Relaxed surfaces of V5SiC2 (I4/mcm)

Miller indices refer to the conventional cell with roughly a = 5.7 Å, c = 10.5 Å. A slab's termination, or an adsorbate's site, needn't be the most stable one. Unless it was free, the lattice is the bulk crystal's, which may come from another functional.

A (001) slab (8 C, 4 Si and 20 V atoms), relaxed in r2SCAN:
32
Lattice="5.7003 0 0 0 5.7003 0 0 0 24.9965" pbc="T T F"
Si 0 0 7.28
V 3.76 0.873 8.566
V 0.873 1.94 8.566
V 4.827 3.76 8.566
V 1.94 4.827 8.566
V 0 0 9.898
C 2.013 0.843 9.851
C 4.858 2.013 9.851
V 2.85 2.85 9.89
C 0.843 3.688 9.851
C 3.688 4.858 9.851
V 3.743 0.895 11.287
V 0.895 1.957 11.287
V 4.805 3.743 11.287
V 1.957 4.805 11.287
Si 0 0 12.499
Si 2.85 2.85 12.497
V 1.955 0.893 13.71
V 4.807 1.955 13.71
V 0.893 3.745 13.71
V 3.745 4.807 13.71
V 0 0 15.106
C 3.693 0.837 15.146
C 0.837 2.008 15.146
V 2.85 2.85 15.099
C 4.863 3.693 15.146
C 2.008 4.863 15.146
V 1.977 0.91 16.43
V 4.79 1.977 16.43
V 0.91 3.723 16.43
V 3.723 4.79 16.43
Si 2.85 2.85 17.717

A (001) slab (8 C, 4 Si and 20 V atoms), relaxed in r2SCAN with the first 16 atoms held:
32
Lattice="5.7003 0 0 0 5.7003 0 0 0 23.7781" pbc="T T F"
V 0 0 9.889
C 3.684 0.834 9.889
C 0.834 2.016 9.889
V 2.85 2.85 9.889
C 4.866 3.684 9.889
C 2.016 4.866 9.889
V 1.958 0.892 11.28
V 4.808 1.958 11.28
V 0.892 3.742 11.28
V 3.742 4.808 11.28
Si 0 0 12.498
Si 2.85 2.85 12.498
V 3.742 0.892 13.717
V 0.892 1.958 13.717
V 4.808 3.742 13.717
V 1.958 4.808 13.717
Si 0 0 7.273
Si 2.85 2.85 7.273
V 1.909 0.941 8.521
V 4.76 1.909 8.521
V 0.941 3.791 8.521
V 3.791 4.76 8.521
V 0 0 15.12
C 2.008 0.842 15.144
C 4.858 2.008 15.144
V 2.85 2.85 15.12
C 0.842 3.692 15.144
C 3.692 4.858 15.144
V 3.734 0.884 16.431
V 0.884 1.966 16.431
V 4.816 3.734 16.431
V 1.966 4.816 16.431

A (102) slab (24 C, 12 Si and 60 V atoms), relaxed in r2SCAN:
96
Lattice="5.7003 0 0 0 15.4562 0 0 0 25.3088" pbc="T T F"
C 4.593 2.832 7.332
C 1.107 10.56 7.332
V 5.059 0.887 7.486
V 0.642 8.616 7.486
Si 0.026 6.065 7.632
Si 5.675 13.794 7.632
V 3.776 4.533 7.693
V 1.924 12.261 7.693
V 2.779 2.092 7.875
V 2.921 9.82 7.875
V 0.656 3.631 8.21
V 5.044 11.359 8.21
V 3.704 7.459 8.253
V 1.997 15.187 8.253
C 0.88 1.504 8.52
C 4.82 9.233 8.52
C 3.757 0.623 9.083
C 1.943 8.351 9.083
V 1.933 6.155 9.339
V 3.768 13.884 9.339
V 4.773 2.446 9.548
V 0.928 10.174 9.548
Si 2.731 3.864 9.721
Si 2.969 11.592 9.721
V 5.69 7.713 9.777
V 0.01 15.441 9.777
V 4.76 5.33 10.007
V 0.94 13.058 10.007
V 1.979 1.595 10.241
V 3.721 9.323 10.241
C 3.655 7.109 10.333
C 2.045 14.837 10.333
C 0.811 6.219 11.113
C 4.89 13.948 11.113
V 0.848 4.028 11.28
V 4.852 11.757 11.28
V 3.773 0.275 11.384
V 1.927 8.003 11.384
Si 5.692 1.756 11.714
V 2.821 5.616 11.687
Si 0.008 9.485 11.714
V 2.879 13.344 11.687
V 3.708 3.252 11.976
V 1.993 10.981 11.976
V 4.787 7.214 12.102
V 0.913 14.942 12.102
C 4.83 5.011 12.245
C 0.87 12.739 12.245
C 1.98 4.138 13.064
C 3.72 11.866 13.064
V 1.937 1.936 13.207
V 3.763 9.664 13.207
V 0.857 5.897 13.333
V 4.843 13.625 13.333
V 5.672 3.533 13.621
Si 2.842 7.393 13.594
V 0.029 11.261 13.621
Si 2.858 15.121 13.594
V 4.777 1.146 13.925
V 0.923 8.874 13.925
V 3.698 5.121 14.029
V 2.002 12.849 14.029
C 3.661 2.93 14.196
C 2.039 10.658 14.196
C 0.805 2.041 14.976
C 4.895 9.769 14.976
V 4.829 7.554 15.067
V 0.871 15.282 15.067
V 1.91 3.819 15.302
V 3.79 11.547 15.302
V 2.84 1.436 15.532
V 2.86 9.164 15.532
Si 5.582 5.285 15.588
Si 0.119 13.013 15.588
V 1.923 6.704 15.761
V 3.778 14.432 15.761
V 4.783 2.994 15.97
V 0.917 10.722 15.97
C 4.793 0.798 16.226
C 0.907 8.526 16.226
C 3.73 7.645 16.788
C 1.97 15.373 16.788
V 0.854 1.691 17.056
V 3.506 5.518 17.099
V 4.847 9.419 17.056
V 2.194 13.246 17.099
V 5.63 7.058 17.433
V 0.071 14.786 17.433
V 0.926 4.616 17.615
V 4.774 12.344 17.615
Si 2.876 3.084 17.677
Si 2.825 10.812 17.677
V 3.492 0.534 17.822
V 2.209 8.262 17.822
C 1.743 6.317 17.977
C 3.957 14.045 17.977

A (112) slab (16 C, 8 Si and 40 V atoms), relaxed in r2SCAN with the first 23 atoms held:
64
Lattice="6.5937 0 0 0 8.0615 0 0 0 26.6177" pbc="T T F"
V 5.032 6.046 10.961
V 0 0 11.215
V 0 4.031 11.215
V 1.561 2.015 11.468
C 6.083 2.015 11.876
V 4.261 0.754 11.959
V 4.261 3.277 11.959
V 0.64 6.046 12.661
Si 2.065 0 12.81
Si 2.065 4.031 12.81
C 5.362 4.867 12.81
C 5.362 7.226 12.81
V 3.49 6.046 12.958
V 6.462 0.754 13.66
C 4.641 2.015 13.743
V 6.462 3.277 13.66
V 2.568 2.015 14.151
V 4.13 0 14.405
V 4.13 4.031 14.405
V 5.691 6.046 14.658
V 1.797 4.784 15.149
C 3.619 6.046 15.066
V 1.797 7.308 15.149
V 4.796 0.989 7.411
C 2.968 2.015 7.351
V 4.796 3.042 7.411
V 0.9 2.015 7.858
V 2.415 0.03 8.016
V 2.415 4.001 8.016
C 1.868 6.046 8.297
V 3.913 6.046 8.377
V 0.157 4.784 8.79
V 0.157 7.308 8.79
V 3.091 2.015 9.515
C 1.23 0.809 9.609
C 1.23 3.222 9.609
Si 4.513 4.045 9.593
Si 4.513 8.047 9.593
V 5.951 2.015 9.78
V 2.333 4.778 10.485
C 0.538 6.046 10.514
V 2.333 7.314 10.485
V 4.758 2.015 15.865
Si 6.2 0.018 15.978
C 2.891 0.827 16.021
C 2.891 3.204 16.021
Si 6.2 4.013 15.978
V 1.03 2.015 16.129
V 4.002 4.79 16.831
V 4.002 7.302 16.831
C 2.196 6.046 16.951
V 0.088 6.046 17.209
V 1.689 0.048 17.685
V 1.689 3.983 17.685
V 3.257 2.015 17.828
C 0.966 2.015 18.177
V 5.925 0.669 18.305
V 5.925 3.362 18.305
C 0.381 4.855 18.955
V 2.127 6.046 18.998
C 0.381 7.237 18.955
Si 3.749 4.109 19.243
Si 3.749 7.983 19.243
V 5.373 6.046 19.255

A (310) slab (24 C, 12 Si and 60 V atoms), relaxed in r2SCAN:
96
Lattice="10.4146 0 0 -5.1854 9.0319 0 0 0 24.3206" pbc="T T F"
C -0.408 6.266 6.897
C 8.855 0.903 7.418
Si 2.857 1.278 7.483
V 0.161 4.468 7.451
V -2.268 5.791 7.529
Si 5.543 5.918 7.483
V 1.434 6.667 7.451
V -0.922 8.116 7.529
V 4.098 3.657 7.669
V -3.563 8.092 7.654
C 2.182 4.766 7.819
V 6.957 0.448 7.984
V 0.37 1.328 7.98
C 6.33 2.365 8.013
V 8.305 2.776 7.984
V 4.262 8.05 7.98
C -2.098 7.244 9.049
V 4.771 1.616 9.102
V 6.203 4.09 9.102
V 2.233 3.131 9.157
V 3.626 5.536 9.157
C -4.831 8.827 9.294
V 8.862 0.899 9.548
C 6.903 2.033 9.486
Si -0.22 3.162 9.458
V 1.075 5.407 9.534
Si 2.377 7.648 9.458
V 2.48 0.163 9.747
V -1.529 5.241 9.739
V 6.323 6.8 9.747
V -0.077 7.749 9.739
C 4.311 3.534 9.787
V 0.514 1.296 10.941
C 2.503 4.581 10.888
V 4.361 7.941 10.941
V 6.887 0.441 11.011
V 8.275 2.839 11.011
C -0.165 6.125 11.087
Si 4.415 0.47 11.255
V 5.715 2.721 11.254
Si 7.019 4.969 11.255
V -2.066 7.226 11.258
C -3.935 8.308 11.401
V 3.182 2.583 11.478
V 4.574 4.986 11.478
V 0.567 4.085 11.605
V 1.968 6.506 11.605
C 9.001 0.818 11.673
C 7.148 1.891 12.648
V -1.419 5.235 12.715
V -0.018 7.656 12.715
V 2.553 0.127 12.842
V 6.39 6.755 12.842
C 4.484 3.434 12.92
Si 1.32 2.239 13.066
V 2.615 4.516 13.062
Si 3.944 6.772 13.066
V -5.166 9.021 13.066
C 0.714 5.616 13.233
V -1.153 2.268 13.31
V 2.688 8.902 13.31
V 5.221 1.414 13.379
V 6.603 3.8 13.379
C -1.954 7.161 13.433
C -3.762 8.208 14.534
V 3.255 2.547 14.574
V 0.626 3.993 14.581
V 4.641 4.941 14.574
V 2.078 6.501 14.581
C 9.246 0.676 14.834
V 7.287 1.811 14.773
V -0.526 6.334 14.787
Si -1.828 4.094 14.863
Si 0.769 8.579 14.863
C 5.38 2.915 15.027
V 0.964 1.093 15.219
V -3.077 6.205 15.164
V 4.761 7.652 15.219
V -1.684 8.611 15.164
C 2.647 4.497 15.272
C 9.819 0.345 16.308
V 5.365 1.382 16.341
V -1.222 2.262 16.337
V 6.702 3.691 16.341
V 2.659 8.965 16.337
C -1.633 6.975 16.502
V 4.112 3.649 16.667
V -3.548 8.084 16.651
Si 2.878 1.431 16.838
V 1.471 3.626 16.792
Si 5.421 5.824 16.838
V 2.817 5.951 16.792
C 7.294 1.807 16.902
V -0.885 5.074 16.869
V 0.388 7.273 16.869
C 0.957 5.476 17.424

A (213) slab (20 C, 10 Si and 50 V atoms), relaxed in r2SCAN with the first 27 atoms held:
80
Lattice="6.5937 0 0 2.464 12.5059 0 0 0 24.3411" pbc="T T F"
Si 4.529 4.304 10.378
V 6.725 7.69 10.392
V 0 0 10.892
V 2.333 4.816 11.393
Si 4.529 8.202 11.406
C 7.826 9.01 11.62
V 1.561 1.884 11.652
V 4.261 0.539 11.805
C 7.105 6.015 11.795
V 3.104 10.188 11.777
V 6.594 3.897 11.92
C 6.083 1.78 12.046
V 2.333 7.256 12.036
V 5.954 10.112 12.064
V 5.032 5.911 12.189
C 7.826 11.291 12.221
V 4.261 2.979 12.448
Si 4.529 12.099 12.434
V 6.594 7.795 12.949
V 6.462 0.105 13.449
Si 2.065 3.491 13.463
C 5.362 4.299 13.676
V 8.155 9.679 13.708
V 7.234 5.477 13.833
C 4.641 1.304 13.851
V 4.261 8.334 13.861
V 6.594 11.692 13.977
Si 6.968 5.168 7.242
V 4.806 1.73 7.441
C 3.112 2.855 7.688
C 3.725 5.803 7.67
V 5.299 7.022 7.707
V 2.462 0.835 7.83
V 2.751 9.943 7.841
V 6.396 11.245 7.778
C 4.393 11.333 7.839
V 2.044 6.974 7.933
V 4.791 4.175 7.981
V 0.9 2.793 8.106
Si 7.067 8.919 8.131
C 3.703 8.241 8.24
V 2.616 12.395 8.405
V 2.439 4.654 8.725
V 4.863 9.545 9.21
Si 4.528 0.405 9.37
C 1.243 1.216 9.542
V 3.115 2.385 9.75
V 4.056 6.585 9.65
C 2.999 10.713 9.739
V 6.73 5.25 9.752
C 1.938 6.473 9.936
V 2.447 8.606 9.893
V 5.962 2.327 9.993
V 4.804 11.975 10.003
V 7.484 10.603 10.112
C 1.242 3.505 10.161
V 6.459 2.544 14.087
V 3.484 5.411 14.088
C 6.053 9.567 14.101
V 2.543 1.199 14.187
C 5.353 6.584 14.303
Si 2.068 7.387 14.469
V 4.209 10.774 14.504
V 4.161 3.126 15.105
V 6.452 7.895 15.458
V 5.681 5.007 15.723
C 5.35 12.007 15.719
Si 8.684 11.369 15.782
V 4.616 0.807 15.884
V 1.814 3.608 15.859
V 4.133 6.967 16.028
V 6.462 10.296 15.999
V 1.214 0.809 16.093
C 2.869 1.968 16.138
C 3.489 4.93 16.145
V 2.638 8.995 16.092
C 4.698 9.011 16.186
V 1.817 6.068 16.409
Si 6.211 2.668 16.598
V 4.232 10.848 16.959

A (211) slab (20 C, 10 Si and 50 V atoms), relaxed in r2SCAN with the first 28 atoms held:
80
Lattice="6.5937 0 0 -0.7983 10.384 0 0 0 26.791" pbc="T T F"
V 3.998 3.921 11.249
V 6.462 0.396 11.4
Si 6.195 2.845 11.614
V 0.763 8.271 11.712
C 5.284 8.647 11.871
C 0.434 6.109 12.082
V 1.666 4.315 12.233
C 2.898 2.521 12.384
C 3.842 10.367 12.595
V 2.568 0.359 12.754
Si 3.731 5.785 12.852
V 3.463 8.234 13.066
V 5.927 4.709 13.217
V 4.77 1.926 13.414
V 1.026 2.199 13.529
V 5.795 7.255 13.471
V 5.664 9.801 13.726
V 1.534 6.276 13.877
Si 1.267 8.725 14.09
V 3.227 3.766 14.189
C 1.155 4.142 14.347
C 2.898 1.605 14.558
V 3.331 10.195 14.709
C 4.563 8.4 14.861
C -0.287 5.863 15.072
V 4.234 6.239 15.23
Si 6.195 1.28 15.328
V 5.927 3.729 15.542
V 4.17 2.873 7.452
Si -0.336 4.454 7.745
C -0.238 8.871 7.767
C 5.353 0.911 7.94
V 4.413 9.329 7.859
V 5.959 6.897 8.212
V 0.694 0.433 8.438
V 1.824 3.219 8.36
V 1.674 5.805 8.502
V 3.451 0.87 8.668
V 1.49 8.485 8.79
Si 3.671 7.276 8.907
V 4.066 4.824 8.966
V 5.728 2.453 9.243
C 3.655 2.748 9.43
C 5.365 0.301 9.492
V 5.773 8.816 9.814
C 0.473 7.024 9.878
C 2.173 4.48 10.103
V 0.115 4.863 10.252
Si 1.267 10.283 10.39
V 1.793 2.359 10.591
V 3.474 9.192 10.708
V 2.321 6.425 10.889
V 4.132 1.37 11.024
V 5.145 6.705 11.038
V 1.795 0.209 15.685
V 1.659 2.753 15.941
V -0.146 7.811 15.901
V 2.673 8.077 16.037
V 1.52 5.324 16.229
V 4.007 1.75 16.357
Si 3.707 4.217 16.554
V 4.892 9.636 16.664
C 2.838 10.019 16.812
V 5.801 5.707 17.118
C 4.52 7.482 17.05
C 0.403 3.852 17.423
C 2.144 1.377 17.593
V 0.107 1.658 17.756
V 0.949 9.731 17.943
Si 1.314 7.265 18.03
V 3.482 6.025 18.144
V 2.29 3.236 18.284
V 3.333 8.688 18.407
V 4.023 0.89 18.5
V 5.067 3.717 18.489
V 5.621 7.618 18.73
C 0.392 3.273 18.935
V 0.566 5.21 19.058
Si 5.325 10.029 19.147
C 5.212 5.643 19.162

A (100) slab (16 C, 8 Si and 40 V atoms), relaxed in r2SCAN with the first 22 atoms held:
64
Lattice="5.7003 0 0 0 10.4365 0 0 0 25.1266" pbc="T T F"
C 0.834 0 10.964
V 4.808 1.391 11.022
V 0.892 3.827 11.022
C 4.866 5.218 10.964
V 0.892 6.609 11.022
V 4.808 9.046 11.022
C 3.684 0 12.146
V 1.958 1.391 12.088
V 3.742 3.827 12.088
C 2.016 5.218 12.146
V 3.742 6.609 12.088
V 1.958 9.046 12.088
V 0 0 12.98
Si 0 2.609 12.98
V 0 5.218 12.98
Si 0 7.827 12.98
C 2.016 0 13.814
C 3.684 5.218 13.814
V 3.742 1.391 13.872
V 1.958 3.827 13.872
V 1.958 6.609 13.872
V 3.742 9.046 13.872
Si 0 2.609 7.165
Si 0 7.827 7.165
V 0.326 0 7.324
V 5.375 5.218 7.324
C 2.175 0 8.172
V 3.775 1.36 8.242
V 1.926 3.858 8.242
C 3.525 5.218 8.172
V 1.926 6.578 8.242
V 3.775 9.076 8.242
C 4.901 0 9.205
V 0.904 1.391 9.201
V 4.797 3.827 9.201
C 0.8 5.218 9.205
V 4.797 6.61 9.201
V 0.904 9.045 9.201
Si 2.85 2.609 10.114
Si 2.85 7.827 10.114
V 2.875 0 10.171
V 2.825 5.218 10.171
V 0.873 1.384 14.947
V 4.828 3.834 14.947
V 4.828 6.602 14.947
V 0.873 9.053 14.947
C 4.873 0 15.022
C 0.827 5.218 15.022
V 2.824 0 15.774
Si 2.85 2.609 15.831
V 2.876 5.218 15.774
Si 2.85 7.827 15.831
C 0.799 0 16.845
V 4.782 1.302 16.814
V 0.918 3.916 16.814
C 4.901 5.218 16.845
V 0.918 6.52 16.814
V 4.782 9.135 16.814
V 2.003 1.358 17.663
V 3.697 3.86 17.663
V 3.697 6.576 17.663
V 2.003 9.078 17.663
C 3.494 0 17.767
C 2.207 5.218 17.767

A (110) slab (12 C, 6 Si and 30 V atoms), relaxed in r2SCAN with the first 19 atoms held:
48
Lattice="6.5937 0 0 -1.6657 6.3798 0 0 0 26.57" pbc="T T F"
C 3.696 4.785 11.229
V 2.333 0.745 11.311
V 0.131 2.445 11.311
V 0 0 12.064
Si 4.529 1.595 12.064
V 2.464 3.19 12.064
Si 0.399 4.785 12.064
V 4.797 3.935 12.818
V 2.595 5.635 12.818
C 1.232 1.595 12.9
V 5.954 1.447 14.08
V 3.104 1.743 14.08
V 0.903 3.444 14.08
C 2.975 3.851 14.08
C 4.417 5.718 14.08
V -0.104 6.126 14.08
C 1.232 1.595 15.259
V 4.797 3.935 15.341
V 2.595 5.635 15.341
V 4.754 3.968 7.471
V 2.638 5.602 7.471
Si 4.529 1.595 7.845
Si 0.399 4.785 7.845
V 0.028 0.037 8.037
V 2.436 3.153 8.037
V 2.366 0.719 8.892
V 0.098 2.471 8.892
C 3.696 4.785 8.932
V 5.04 0.274 10.035
C 0.505 0.654 10.037
C 1.959 2.536 10.037
V 4.017 2.916 10.035
V 1.806 4.624 10.035
V -1.008 4.946 10.035
V 2.469 3.196 16.029
V 4.923 6.374 16.029
Si 4.529 1.595 16.095
Si 0.399 4.785 16.095
V 2.315 0.758 16.993
V 0.149 2.432 16.993
C 3.696 4.785 17.031
V 5.145 0.294 18.039
C 0.474 0.614 17.979
C 1.99 2.576 17.979
V 3.913 2.896 18.039
V 1.813 4.518 18.039
V -1.015 5.052 18.039
C 3.696 4.785 18.677

A (101) slab (12 C, 6 Si and 30 V atoms), relaxed in r2SCAN with the first 20 atoms held:
48
Lattice="5.7003 0 0 -2.8502 5.9459 0 0 0 29.4519" pbc="T T F"
C 0.834 3.613 11.551
V -0.892 4.862 12.166
V 2.85 3.213 12.283
V 0.892 1.565 12.399
C -0.834 2.814 13.015
V 3.742 1.054 13.334
Si 2.85 5.503 13.533
V 0.892 4.006 13.732
C 2.016 2.247 14.052
V 3.742 3.495 14.668
V 0 1.847 14.784
V 1.958 0.199 14.9
C 3.684 1.447 15.516
V 1.958 5.634 15.836
Si 0 4.137 16.035
V 1.958 2.64 16.234
C 0.834 0.881 16.553
V -0.892 2.129 17.169
V 2.85 0.481 17.285
V -1.958 4.779 17.402
V 0.264 0.032 7.431
V 0.941 4.363 7.54
C -0.686 5.474 7.968
Si -0.053 2.305 8.363
V 3.712 3.867 8.4
V 3.683 0.815 8.752
C 2.009 5.067 9.026
V 0.869 0.308 9.659
V 0.016 4.573 9.802
V 1.946 2.957 9.905
C 3.686 4.187 10.508
V -0.889 2.427 10.812
Si 2.842 0.933 11.02
V 1.946 5.374 11.236
C 4.849 0.098 18.014
V 0.889 4.261 18.346
Si 2.878 2.768 18.552
V 0.886 1.268 18.739
C -0.84 5.448 19.054
V 3.733 0.732 19.688
V 2.822 5.077 19.729
V -0.866 3.402 20.043
C 0.841 4.58 20.55
V 1.955 2.869 20.76
V -0.913 5.666 21.144
Si 0.031 1.353 21.211
C 3.507 4.104 21.472
V 2.003 5.205 21.982

A (114) slab (20 C, 10 Si and 50 V atoms), relaxed in r2SCAN:
80
Lattice="8.0615 0 0 4.0307 9.603 0 0 0 25.5114" pbc="T T F"
C 7.145 1.82 7.628
V 6.068 8.373 7.741
V 6.114 3.374 7.927
C 2.035 0.846 8.002
Si 4.06 4.798 8.216
Si 8.042 4.835 8.228
V 8.043 0.061 8.298
V 4 0.009 8.395
V 3.293 7.207 8.407
V 8.781 7.209 8.426
V 8.759 2.426 8.478
C 10.043 8.895 8.52
V 3.275 2.427 8.592
V 6.054 6.149 9.017
V 6.034 1.259 9.205
C 4.838 7.957 9.436
C 7.236 7.943 9.493
V 2.03 4.814 9.697
V 2.013 0.128 10.014
C 10.083 6.952 10.086
V 4.78 3.767 10.486
V 7.309 3.777 10.478
V 4.035 6.213 10.533
V 8.065 6.212 10.55
Si 4.042 1.396 10.601
Si 8.056 1.409 10.581
V 8.821 8.67 10.689
V 11.345 8.675 10.662
C 6.046 5.509 10.977
V 2.023 2.718 11.155
V 6.045 7.61 11.337
C 3.19 4.526 11.623
C 8.903 4.527 11.631
V 6.052 1.446 12.035
V 10.08 6.342 12.105
C 6.045 3.53 12.304
V 0.757 0.396 12.705
V 3.277 0.39 12.709
Si 4.027 7.641 12.746
V 4.031 2.836 12.756
V 8.061 2.836 12.756
V 4.784 5.281 12.802
V 7.304 5.275 12.806
Si 8.066 7.633 12.765
C 2.016 2.141 13.208
V 10.074 8.932 13.407
V 2.01 4.225 13.476
C 4.871 1.145 13.888
C 7.22 1.144 13.88
V 6.048 7.664 14.175
V 6.039 2.954 14.357
C 2.015 0.162 14.534
V 3.271 6.604 14.822
V 8.808 6.599 14.85
Si 4.019 4.275 14.91
Si 8.067 4.262 14.93
V 3.281 1.904 15.026
V 8.814 1.895 15.033
V 4.027 9.062 14.962
V 8.057 9.062 14.979
C 10.071 8.322 15.426
V 6.049 5.543 15.498
V 6.031 0.858 15.815
C 4.856 7.331 16.019
C 7.254 7.317 16.076
V 2.027 4.412 16.307
V 6.038 9.126 16.494
V 4.786 3.244 16.92
V 7.364 3.245 17.034
C 10.111 6.379 16.991
V 4.061 5.663 17.117
V 8.799 8.067 17.104
V 11.372 8.065 17.085
V 8.08 5.61 17.213
Si 8.081 0.836 17.284
Si 4.002 0.873 17.296
C 6.027 4.825 17.509
V 1.947 2.297 17.584
V 6.024 6.902 17.77
C 8.978 3.851 17.883

A (103) slab (16 C, 8 Si and 40 V atoms), relaxed in r2SCAN with the first 23 atoms held:
64
Lattice="5.7003 0 0 -2.8502 10.017 0 0 0 26.4181" pbc="T T F"
V 3.742 5.4 11.139
C 0.834 2.292 11.406
V 0.892 4.49 11.694
Si 0 6.796 11.714
V 0.892 9.102 11.734
C 3.684 1.283 12.022
V -1.958 8.192 12.29
V 0 0.571 12.457
V 4.808 2.967 12.624
C -0.834 9.876 12.891
V 1.958 2.057 13.179
Si 2.85 4.363 13.199
V 1.958 6.669 13.219
C 2.016 8.867 13.507
V -0.892 5.759 13.774
V 0 8.155 13.941
V 3.742 0.534 14.109
C -2.016 7.443 14.376
Si 0 1.93 14.684
V 0.892 4.236 14.704
V -1.958 9.641 14.664
C 0.834 6.434 14.992
V 3.742 3.326 15.259
V -0.321 7.049 7.242
C -1.023 8.77 7.648
V 2.032 5.448 7.984
V 2.881 7.802 7.974
C -1.699 6.032 8.228
V 0.915 0.31 8.342
Si 2.93 1.69 8.585
C 0.979 7.159 8.568
V 0.718 9.296 8.712
V 3.77 3.997 8.836
V 0.978 3.09 9.367
V 0.017 5.441 9.443
V -0.947 7.805 9.687
C 2.101 4.799 9.933
V 4.823 1.526 10.243
Si 2.781 9.21 10.185
V 1.936 6.939 10.317
C -0.81 3.728 10.486
V 1.933 0.61 10.753
V 2.862 2.997 10.967
V 2.853 5.74 15.434
V 1.923 8.115 15.636
C -0.82 5.039 15.895
V 1.984 1.807 16.134
V -0.91 7.198 16.134
Si -0.095 9.504 16.215
C 2.054 4.015 16.466
V 4.78 0.848 16.657
V 0.014 3.28 16.868
V 0.932 5.634 17.132
C 3.742 2.541 17.414
V 3.791 4.733 17.594
Si 2.901 7.06 17.8
V -2.183 9.472 17.755
C 0.891 1.586 17.86
V 0.921 8.474 18.105
V 2.784 0.899 18.361
V 2 3.259 18.455
C 4.589 0.069 18.755
V 5.038 2.025 18.966
Si -0.009 4.48 19.196

A (111) slab (24 C, 12 Si and 60 V atoms), relaxed in r2SCAN with the first 36 atoms held:
96
Lattice="8.0615 0 0 -4.0307 11.1878 0 0 0 25.6653" pbc="T T F"
V 4.784 0.571 10.865
V 7.308 0.571 10.865
V -2.015 8.71 11.04
C 2.015 4.567 11.144
Si 0 7.302 11.304
Si 4.031 7.302 11.304
C 2.015 10.037 11.464
V -2.015 5.894 11.568
V 0.754 2.844 11.743
V 3.277 2.844 11.743
V 2.015 0.117 12.042
C -0.836 4.142 12.244
C 4.867 4.142 12.244
V 0 9.736 12.244
V 4.031 9.736 12.244
V 2.015 8.167 12.446
V 0.754 5.439 12.745
V 3.277 5.439 12.745
V 6.046 2.39 12.92
C -2.015 9.434 13.024
Si 0 0.982 13.184
Si 4.031 0.982 13.184
C 2.015 3.717 13.344
V 2.015 10.761 13.448
V -0.754 7.712 13.623
V 4.784 7.712 13.623
V 6.046 4.985 13.922
V 0 3.416 14.124
V 4.031 3.416 14.124
C 0.836 9.01 14.124
C 3.195 9.01 14.124
V 2.015 1.847 14.326
V -3.277 10.307 14.625
V -0.754 10.307 14.625
V 2.015 7.258 14.8
C 6.046 3.114 14.904
Si 0.048 8.751 7.459
Si 3.982 8.751 7.459
V 2.015 10.092 7.468
C 2.015 0.144 7.894
C -2.015 5.788 7.983
V 2.015 7.248 7.952
V -0.665 4.375 8.126
V 4.695 4.375 8.126
V 6.046 1.593 8.438
V -3.916 11.176 8.392
V -0.115 11.176 8.392
C 0.798 5.638 8.6
C 3.233 5.638 8.6
V -2.015 9.556 8.786
V -0.658 6.933 8.924
V 4.689 6.933 8.924
V 2.015 4.001 9.164
C 2.015 10.946 9.232
Si 0.091 2.416 9.29
Si 3.94 2.416 9.29
C 6.046 5.216 9.512
V 2.015 0.957 9.771
V 0.766 9.179 9.865
V 3.265 9.179 9.865
V 2.015 6.477 10.195
V -0.01 4.856 10.409
V 4.041 4.856 10.409
C -3.233 10.452 10.356
C -0.798 10.452 10.356
V 6.046 3.252 10.533
Si -0.024 5.858 15.067
Si 4.055 5.858 15.067
V 2.015 4.444 15.325
C -2.015 8.54 15.287
V 4.774 1.373 15.525
V 7.318 1.373 15.525
V 2.015 9.915 15.821
C 0.8 2.704 16.006
C 3.23 2.704 16.006
V 0.025 8.287 15.959
V 4.006 8.287 15.959
V -0.76 3.968 16.472
V 4.791 3.968 16.472
V -2.015 6.616 16.467
V 2.015 1.011 16.583
C 2.015 7.901 16.871
Si -0.133 10.755 17.137
Si 4.164 10.755 17.137
V 0.711 6.237 17.319
V 3.32 6.237 17.319
V -2.015 9.129 17.25
C 6.046 2.409 17.351
V 2.015 3.668 17.512
V 6.046 0.43 17.771
V 0.055 2.043 17.845
V 3.976 2.043 17.845
C -0.715 7.546 17.813
C 4.746 7.546 17.813
V 0.733 8.795 18.207
V 3.298 8.795 18.207
